Relaxed structures from a DFT study of the reaction SiH2Cl2(g) → SiHCl2* + H* (dissociative adsorption) at the two atoms of one dimer (bare Si and bare Si) on clean Si(001)-2×1, with one P atom in the nearest like top site that isn't bonded to the site

They can include metastable forms and reference structures, such as a clean host or a free molecule. Learned potentials proposed many of the starting structures, and made any amorphous part.

A slab (Cl2H34PSi112, net moment 1 μB), relaxed in r2SCAN+rVV10 with the first 64 atoms held:
149
Lattice="15.3748 0 0 0 15.3748 0 0 0 25" pbc="T T F"
H 1.922 0.789 6
H 5.766 0.789 6
H 9.609 0.789 6
H 13.453 0.789 6
H 1.922 3.055 6
H 5.766 3.055 6
H 9.609 3.055 6
H 13.453 3.055 6
H 1.922 4.633 6
H 5.766 4.633 6
H 9.609 4.633 6
H 13.453 4.633 6
H 1.922 6.899 6
H 5.766 6.899 6
H 9.609 6.899 6
H 13.453 6.899 6
H 1.922 8.476 6
H 5.766 8.476 6
H 9.609 8.476 6
H 13.453 8.476 6
H 1.922 10.742 6
H 5.766 10.742 6
H 9.609 10.742 6
H 13.453 10.742 6
H 1.922 12.32 6
H 5.766 12.32 6
H 9.609 12.32 6
H 13.453 12.32 6
H 1.922 14.586 6
H 5.766 14.586 6
H 9.609 14.586 6
H 13.453 14.586 6
Si 1.922 1.922 6.968
Si 5.766 1.922 6.968
Si 9.609 1.922 6.968
Si 13.453 1.922 6.968
Si 1.922 5.766 6.968
Si 5.766 5.766 6.968
Si 9.609 5.766 6.968
Si 13.453 5.766 6.968
Si 1.922 9.609 6.968
Si 5.766 9.609 6.968
Si 9.609 9.609 6.968
Si 13.453 9.609 6.968
Si 1.922 13.453 6.968
Si 5.766 13.453 6.968
Si 9.609 13.453 6.968
Si 13.453 13.453 6.968
Si 0 1.922 8.327
Si 3.844 1.922 8.327
Si 7.687 1.922 8.327
Si 11.531 1.922 8.327
Si 0 5.766 8.327
Si 3.844 5.766 8.327
Si 7.687 5.766 8.327
Si 11.531 5.766 8.327
Si 0 9.609 8.327
Si 3.844 9.609 8.327
Si 7.687 9.609 8.327
Si 11.531 9.609 8.327
Si 0 13.453 8.327
Si 3.844 13.453 8.327
Si 7.687 13.453 8.327
Si 11.531 13.453 8.327
Si 3.87 0.002 9.693
Si 7.628 0.001 9.685
Si 15.315 -0.001 9.679
Si 3.897 3.843 9.676
Si 7.658 3.842 9.675
Si 11.589 3.846 9.678
Si 15.35 3.845 9.687
Si 3.868 7.684 9.692
Si 7.64 7.686 9.685
Si 11.563 7.688 9.679
Si 15.316 7.688 9.682
Si 3.902 11.533 9.68
Si 7.669 11.534 9.684
Si 11.585 11.53 9.69
Si 15.348 11.53 9.69
Si 11.547 15.372 9.685
Si 1.894 0.001 10.939
Si 1.946 3.843 10.939
Si 9.625 3.843 10.92
Si 1.895 7.688 10.944
Si 9.602 7.691 10.937
Si 1.948 11.531 10.939
Si 9.581 15.369 10.947
Si 9.627 11.534 10.955
Si 5.779 3.836 11.128
Si 13.469 3.853 11.145
Si 5.758 7.677 11.147
Si 13.435 7.69 11.145
Si 5.79 11.539 11.134
Si 13.427 15.37 11.134
Si 5.752 0.011 11.159
Si 13.47 11.522 11.156
Si 9.589 1.93 12.234
Si 9.646 5.761 12.234
Si 1.925 1.921 12.267
Si 1.919 5.763 12.268
Si 1.923 9.611 12.271
Si 9.666 9.605 12.264
Si 1.92 13.453 12.265
Si 9.604 13.455 12.29
Si 13.466 1.921 12.532
Si 5.767 5.743 12.55
Si 5.75 9.612 12.533
Si 5.785 1.943 12.572
Si 13.438 5.769 12.561
Si 13.433 9.601 12.573
Si 5.768 13.454 12.557
Si 13.45 13.455 12.553
Si 11.419 1.951 13.745
Si 7.838 5.636 13.74
Si 0.108 1.811 13.803
Si 7.853 1.945 13.783
Si 3.742 2.035 13.804
Si 3.735 5.652 13.799
Si 11.392 5.845 13.795
Si 0.1 5.878 13.803
Si 0.102 9.497 13.802
Si 7.792 9.593 13.752
Si 11.401 9.589 13.831
Si 3.737 9.724 13.809
Si 11.428 13.346 13.82
Si 3.735 13.35 13.799
Si 0.105 13.561 13.802
Si 7.785 13.589 13.831
Si 2.855 0.006 14.534
Si 0.977 3.847 14.534
Si 2.869 7.687 14.541
Si 0.983 11.528 14.534
Si 10.498 15.351 14.548
Si 8.759 7.628 14.616
Si 8.742 11.578 14.551
Si 10.654 3.87 14.862
P 8.344 3.827 15.054
Si 8.284 0.081 15.22
Si 11 7.696 15.229
Si 10.948 11.488 15.207
Si 3.2 3.844 15.259
Si 0.642 7.688 15.263
Si 3.21 11.541 15.263
Si 0.63 15.373 15.265
H 7.939 7.63 16.462
Cl 5.532 6.191 17.041
Cl 5.873 9.518 17.08
Si 6.784 7.737 17.434
H 7.274 7.675 18.821

A slab (Cl2H34PSi112, net moment 1 μB), relaxed in r2SCAN+rVV10 with the first 64 atoms held:
149
Lattice="15.3748 0 0 0 15.3748 0 0 0 25" pbc="T T F"
H 1.922 0.789 6
H 5.766 0.789 6
H 9.609 0.789 6
H 13.453 0.789 6
H 1.922 3.055 6
H 5.766 3.055 6
H 9.609 3.055 6
H 13.453 3.055 6
H 1.922 4.633 6
H 5.766 4.633 6
H 9.609 4.633 6
H 13.453 4.633 6
H 1.922 6.899 6
H 5.766 6.899 6
H 9.609 6.899 6
H 13.453 6.899 6
H 1.922 8.476 6
H 5.766 8.476 6
H 9.609 8.476 6
H 13.453 8.476 6
H 1.922 10.742 6
H 5.766 10.742 6
H 9.609 10.742 6
H 13.453 10.742 6
H 1.922 12.32 6
H 5.766 12.32 6
H 9.609 12.32 6
H 13.453 12.32 6
H 1.922 14.586 6
H 5.766 14.586 6
H 9.609 14.586 6
H 13.453 14.586 6
Si 1.922 1.922 6.968
Si 5.766 1.922 6.968
Si 9.609 1.922 6.968
Si 13.453 1.922 6.968
Si 1.922 5.766 6.968
Si 5.766 5.766 6.968
Si 9.609 5.766 6.968
Si 13.453 5.766 6.968
Si 1.922 9.609 6.968
Si 5.766 9.609 6.968
Si 9.609 9.609 6.968
Si 13.453 9.609 6.968
Si 1.922 13.453 6.968
Si 5.766 13.453 6.968
Si 9.609 13.453 6.968
Si 13.453 13.453 6.968
Si 0 1.922 8.327
Si 3.844 1.922 8.327
Si 7.687 1.922 8.327
Si 11.531 1.922 8.327
Si 0 5.766 8.327
Si 3.844 5.766 8.327
Si 7.687 5.766 8.327
Si 11.531 5.766 8.327
Si 0 9.609 8.327
Si 3.844 9.609 8.327
Si 7.687 9.609 8.327
Si 11.531 9.609 8.327
Si 0 13.453 8.327
Si 3.844 13.453 8.327
Si 7.687 13.453 8.327
Si 11.531 13.453 8.327
Si 3.868 0.002 9.69
Si 7.627 0 9.686
Si 15.313 -0.001 9.682
Si 3.903 3.844 9.678
Si 7.663 3.844 9.677
Si 11.596 3.844 9.673
Si 15.359 3.843 9.685
Si 3.869 7.685 9.689
Si 7.629 7.688 9.685
Si 11.55 7.689 9.682
Si 15.314 7.689 9.681
Si 3.906 11.531 9.682
Si 7.671 11.531 9.686
Si 11.591 11.531 9.685
Si 15.356 11.532 9.688
Si 11.546 15.372 9.685
Si 1.894 0.002 10.94
Si 1.952 3.843 10.942
Si 9.637 3.843 10.916
Si 1.894 7.689 10.938
Si 9.587 7.691 10.942
Si 1.951 11.532 10.942
Si 9.637 11.529 10.947
Si 9.582 15.364 10.949
Si 5.784 3.845 11.135
Si 13.477 3.844 11.135
Si 13.425 7.692 11.138
Si 5.793 11.532 11.142
Si 13.477 11.531 11.147
Si 13.423 15.371 11.14
Si 5.747 0.01 11.156
Si 5.749 7.679 11.154
Si 9.584 1.929 12.234
Si 9.585 5.757 12.234
Si 1.925 1.921 12.271
Si 1.922 5.767 12.264
Si 1.922 9.61 12.268
Si 9.608 9.607 12.273
Si 9.601 13.445 12.284
Si 1.918 13.455 12.267
Si 13.463 1.924 12.541
Si 13.468 5.764 12.539
Si 5.778 1.942 12.565
Si 5.78 5.75 12.563
Si 5.763 9.61 12.551
Si 13.449 9.608 12.558
Si 5.76 13.453 12.552
Si 13.441 13.455 12.559
Si 11.415 5.74 13.749
Si 0.109 1.814 13.807
Si 7.841 1.945 13.776
Si 11.409 1.944 13.753
Si 3.741 2.039 13.81
Si 3.735 5.664 13.791
Si 7.841 5.742 13.777
Si 0.113 5.881 13.807
Si 0.107 9.492 13.804
Si 7.79 9.49 13.8
Si 3.734 9.72 13.801
Si 11.419 9.731 13.814
Si 11.414 13.331 13.824
Si 3.731 13.351 13.805
Si 0.1 13.564 13.8
Si 7.779 13.566 13.817
Si 2.854 0.009 14.539
Si 0.989 3.848 14.536
Si 10.504 7.723 14.537
Si 0.979 11.529 14.523
Si 10.488 15.339 14.544
Si 2.866 7.693 14.554
Si 8.663 11.525 14.564
Si 10.577 3.844 14.869
P 8.287 3.845 15.032
Si 8.275 0.068 15.204
Si 8.289 7.622 15.194
Si 0.628 -0.001 15.264
Si 3.209 3.858 15.259
Si 0.628 7.689 15.285
Si 3.195 11.532 15.254
Si 10.893 11.526 15.283
Cl 4.867 7.403 17.054
Cl 6.329 10.444 17.174
Si 5.969 8.71 18.197
H 7.249 8.062 18.516
H 5.159 9.047 19.379
